Relaxed surfaces of CdPbBr4 (P2/c)

Miller indices refer to the conventional cell with roughly a = 6.3 Å, b = 8.4 Å, c = 7.3 Å, beta = 90.3°. A slab's termination, or an adsorbate's site, needn't be the most stable one. Unless it was free, the lattice is the bulk crystal's, which may come from another functional.

A (100) slab (16 Br, 4 Cd and 4 Pb atoms), relaxed in r2SCAN+rVV10:
24
Lattice="7.1676 0 0 0 8.4829 0 0 0 24.0718" pbc="T T F"
Br 2.849 2.987 7.199
Br 6.433 5.496 7.199
Br 6.669 0.915 7.281
Br 3.086 7.568 7.281
Pb 5.381 3.148 8.847
Pb 1.797 5.335 8.847
Cd 1.805 1.006 8.865
Cd 5.389 7.477 8.865
Br 4.123 0.926 10.438
Br 0.54 7.557 10.438
Br 0.731 3.005 10.51
Br 4.315 5.478 10.51
Br 6.822 0.926 13.634
Br 3.046 3.005 13.562
Br 6.63 5.478 13.562
Br 3.238 7.557 13.634
Cd 1.973 1.006 15.206
Pb 5.564 3.148 15.225
Pb 1.98 5.335 15.225
Cd 5.556 7.477 15.206
Br 4.276 0.915 16.791
Br 0.692 7.568 16.791
Br 0.928 2.987 16.873
Br 4.512 5.496 16.873

A (11-1) slab (24 Br, 6 Cd and 6 Pb atoms), relaxed in r2SCAN+rVV10:
36
Lattice="9.7162 0 0 -4.2859 9.6874 0 0 0 26.1146" pbc="T T F"
Br 9.219 0.543 6.694
Br 1.342 8.423 7.811
Cd 4.051 8.245 8.014
Br 4.428 5.716 8.084
Pb 1.489 5.307 8.4
Br -1.547 5.235 8.779
Pb 8.565 2.217 9.217
Br 1.711 2.601 9.296
Br 5.432 2.035 9.859
Cd 1.241 9.041 10.489
Br 4.128 9.169 10.535
Br -1.522 8.625 10.558
Br 1.477 6.262 11.09
Cd -1.393 6.008 11.451
Br -0.937 3.331 12.038
Br 5.564 5.815 11.967
Pb 5.857 2.889 12.67
Br 2.875 3.05 12.94
Br 1.411 9.547 13.175
Pb 2.715 0.021 13.445
Br -1.278 6.782 14.148
Br 5.223 9.266 14.076
Cd 5.679 6.589 14.663
Br 2.809 6.335 15.024
Br 0.158 3.428 15.579
Cd 3.045 3.556 15.626
Br 5.808 3.972 15.556
Br 3.139 0.874 16.256
Br 6.86 0.308 16.819
Pb 0.007 0.693 16.898
Br 5.833 7.362 17.336
Pb 2.797 7.29 17.715
Br -0.142 6.881 18.03
Cd 0.235 4.352 18.1
Br 2.944 4.174 18.303
Br -0.647 2.367 19.421

A (101) slab (24 Br, 6 Cd and 6 Pb atoms), relaxed in r2SCAN+rVV10:
36
Lattice="8.4829 0 0 0 9.4264 0 0 0 27.4943" pbc="T T F"
Br 5.536 8.99 7.297
Br 0.74 8.851 7.496
Pb 3.062 1.495 7.662
Br 0.779 3.269 7.983
Cd 7.327 1.48 8.217
Br 5.313 3.257 8.242
Br 2.933 6.227 9.525
Br 7.464 6.086 9.857
Cd 0.955 8.074 10.098
Pb 5.265 8.084 10.135
Br 2.95 0.711 10.415
Br 7.497 0.572 10.764
Br 5.509 3.493 12.118
Br 0.879 3.436 12.218
Pb 3.149 5.38 12.462
Cd 7.465 5.469 12.571
Br 0.978 7.438 12.811
Br 5.433 7.31 13.092
Br 3.05 0.937 14.402
Br 7.505 0.809 14.683
Cd 1.018 2.777 14.923
Pb 5.334 2.867 15.032
Br 7.604 4.811 15.276
Br 2.974 4.754 15.376
Br 0.986 7.674 16.731
Br 5.533 7.536 17.079
Pb 3.218 0.163 17.36
Cd 7.528 0.173 17.397
Br 1.019 2.16 17.637
Br 5.55 2.02 17.969
Br 3.17 4.989 19.253
Cd 1.156 6.766 19.277
Br 7.704 4.978 19.512
Pb 5.42 6.752 19.832
Br 7.743 8.822 19.998
Br 2.947 8.683 20.197
